Relaxed surfaces of NbB (I41/amd)

Miller indices refer to the conventional cell with roughly a = 3.2 Å, c = 17.5 Å. A slab's termination, or an adsorbate's site, needn't be the most stable one. Unless it was free, the lattice is the bulk crystal's, which may come from another functional.

A (001) slab (8 B and 8 Nb atoms), relaxed in r2SCAN:
16
Lattice="3.2268 0 0 0 3.2268 0 0 0 30.5017" pbc="T T F"
Nb 0 2.42 7.406
B 1.613 0.807 8.181
B 1.613 2.42 9.127
Nb 0 0.807 9.925
Nb 1.613 2.42 11.779
B 0 0.807 12.543
B 1.613 0.807 13.56
Nb 0 2.42 14.34
Nb 1.613 0.807 16.162
B 0 2.42 16.941
B 0 0.807 17.959
Nb 1.613 2.42 18.723
Nb 0 0.807 20.576
B 1.613 2.42 21.374
B 0 2.42 22.321
Nb 1.613 0.807 23.095

A (112) slab (20 B and 20 Nb atoms), relaxed in r2SCAN:
40
Lattice="4.5634 0 0 0 9.0643 0 0 0 24.4582" pbc="T T F"
B 4.027 0.686 7.518
B 2.818 5.218 7.518
Nb 1.749 1.347 7.608
Nb 0.533 5.879 7.608
Nb 3.982 3.152 8.087
B 1.698 3.9 8.072
Nb 2.863 7.684 8.087
B 0.584 8.432 8.072
B 1.736 0.072 9.609
B 0.545 4.604 9.609
Nb 4.008 0.818 9.813
Nb 2.837 5.35 9.813
Nb 1.717 2.579 10.218
Nb 0.565 7.112 10.218
B 3.993 3.324 10.431
B 2.852 7.856 10.431
B 2.843 4.02 11.821
B 4.002 8.552 11.821
Nb 1.72 0.233 12.008
Nb 0.561 4.765 12.008
Nb 4.002 2.002 12.45
Nb 2.843 6.534 12.45
B 1.721 2.747 12.638
B 0.561 7.279 12.638
B 0.571 3.443 14.028
B 1.711 7.975 14.028
Nb 2.846 4.187 14.24
Nb 3.999 8.719 14.24
Nb 1.726 1.417 14.645
Nb 0.556 5.949 14.645
B 4.018 2.163 14.849
B 2.827 6.695 14.849
B 2.865 2.867 16.386
Nb 0.582 3.615 16.371
B 3.98 7.399 16.386
Nb 1.7 8.147 16.371
Nb 4.031 0.888 16.85
Nb 2.814 5.42 16.85
B 1.746 1.549 16.94
B 0.536 6.081 16.94

A (110) slab (20 B and 20 Nb atoms), relaxed in r2SCAN:
40
Lattice="4.5634 0 0 -2.2817 8.7724 0 0 0 25.0477" pbc="T T F"
B 1.752 0.609 7.501
Nb 4.045 1.297 7.461
Nb 1.659 3.089 7.461
B -0.611 3.777 7.501
B 2.835 4.92 8.391
B 0.588 8.239 8.391
Nb 0.561 5.634 8.544
Nb -1.702 7.525 8.544
B 4.016 0.526 9.688
Nb 1.724 1.298 9.708
Nb -0.583 3.088 9.708
B 1.688 3.86 9.688
B 0.574 4.898 10.793
Nb 2.853 5.663 10.776
Nb 0.57 7.495 10.776
B -1.714 8.261 10.793
B 1.723 0.513 11.971
Nb 4.005 1.285 11.974
Nb 1.699 3.102 11.974
B -0.582 3.874 11.971
B 2.863 4.899 13.077
Nb 0.583 5.671 13.074
Nb -1.723 7.488 13.074
B 0.559 8.26 13.077
B 3.996 0.512 14.255
Nb 1.712 1.277 14.272
Nb -0.571 3.109 14.272
B 1.708 3.874 14.255
Nb 2.865 5.684 15.34
Nb 0.558 7.475 15.34
B 0.594 4.912 15.36
B -1.734 8.247 15.36
Nb 3.984 1.248 16.503
Nb 1.72 3.138 16.503
B 1.694 0.534 16.656
B -0.553 3.853 16.656
B 2.893 4.995 17.546
B 0.53 8.164 17.546
Nb 0.623 5.683 17.587
Nb -1.764 7.475 17.587

A (114) slab (24 B and 24 Nb atoms), relaxed in r2SCAN:
48
Lattice="4.5634 0 0 2.2817 9.8883 0 0 0 26.4507" pbc="T T F"
Nb 3.921 3.168 7.644
B 2.773 5.206 7.566
Nb 5.083 5.817 7.811
B 1.671 3.849 7.969
B 4.021 9.524 8.547
Nb 2.862 7.434 8.663
Nb 4.036 0.323 8.777
B 5.143 8.152 8.779
B 5.12 4.123 9.442
Nb 1.71 1.972 9.486
Nb 2.851 4.802 9.835
B 3.995 2.665 9.897
B 6.317 8.511 10.459
Nb 5.131 6.418 10.614
Nb 4.021 9.171 10.823
B 2.86 7.076 10.985
B 2.848 3.011 11.41
Nb 4.016 0.911 11.563
Nb 5.133 3.71 11.779
B 1.727 1.594 11.931
B 4.014 7.443 12.494
Nb 2.856 5.334 12.657
Nb 6.302 8.121 12.83
B 5.138 6.01 13.007
B 0.575 1.978 13.444
Nb 4.02 9.755 13.62
Nb 2.856 2.654 13.793
B 4.014 0.545 13.956
B 1.728 6.394 14.52
Nb 5.133 4.278 14.672
Nb 4.016 7.077 14.888
B 2.848 4.977 15.04
B 2.86 0.912 15.465
Nb 6.303 8.705 15.627
Nb 0.568 1.57 15.837
B 4.035 9.365 15.992
Nb 2.851 3.186 16.616
B 3.995 5.323 16.554
B 5.12 3.866 17.008
Nb 1.71 6.016 16.965
Nb 4.036 7.665 17.673
B 2.861 9.724 17.672
Nb 2.863 0.554 17.788
B 6.302 8.353 17.904
B 1.671 4.14 18.482
Nb 0.519 2.171 18.639
Nb 3.921 4.82 18.807
B 2.773 2.782 18.885

A (116) slab (24 B and 24 Nb atoms), relaxed in r2SCAN:
48
Lattice="4.5634 0 0 0 11.127 0 0 0 24.4517" pbc="T T F"
Nb 1.629 1.461 7.482
Nb 2.934 7.024 7.482
B 0.493 3.452 7.761
B 4.07 9.015 7.761
B 3.938 2.09 7.914
B 0.625 7.653 7.914
Nb 2.798 4.104 8.139
Nb 1.766 9.668 8.139
Nb 3.998 0.01 9.108
Nb 0.566 5.573 9.108
B 2.826 2.121 9.417
B 1.737 7.685 9.417
B 1.71 0.609 9.631
B 2.854 6.173 9.631
Nb 0.554 2.701 9.935
Nb 4.009 8.265 9.935
Nb 2.833 4.16 10.972
Nb 1.73 9.724 10.972
B 0.552 0.683 11.183
B 4.012 6.247 11.183
B 0.562 4.763 11.448
B 4.001 10.327 11.448
Nb 2.833 1.301 11.657
Nb 1.731 6.864 11.657
Nb 0.551 2.757 12.795
Nb 4.012 8.32 12.795
B 1.72 4.858 13.004
B 2.844 10.421 13.004
B 2.833 3.374 13.269
B 1.73 8.938 13.269
Nb 4.012 5.461 13.48
Nb 0.551 11.024 13.48
Nb 2.836 1.356 14.516
Nb 1.728 6.92 14.516
B 3.991 3.448 14.821
B 0.572 9.012 14.821
B 0.545 1.936 15.035
B 4.019 7.5 15.035
Nb 1.716 4.048 15.344
Nb 2.847 9.611 15.344
Nb 4.047 5.517 16.313
Nb 0.516 11.08 16.313
B 1.656 1.968 16.538
B 2.907 7.531 16.538
B 2.775 0.606 16.69
B 1.789 6.17 16.69
Nb 3.911 2.597 16.97
Nb 0.652 8.16 16.97
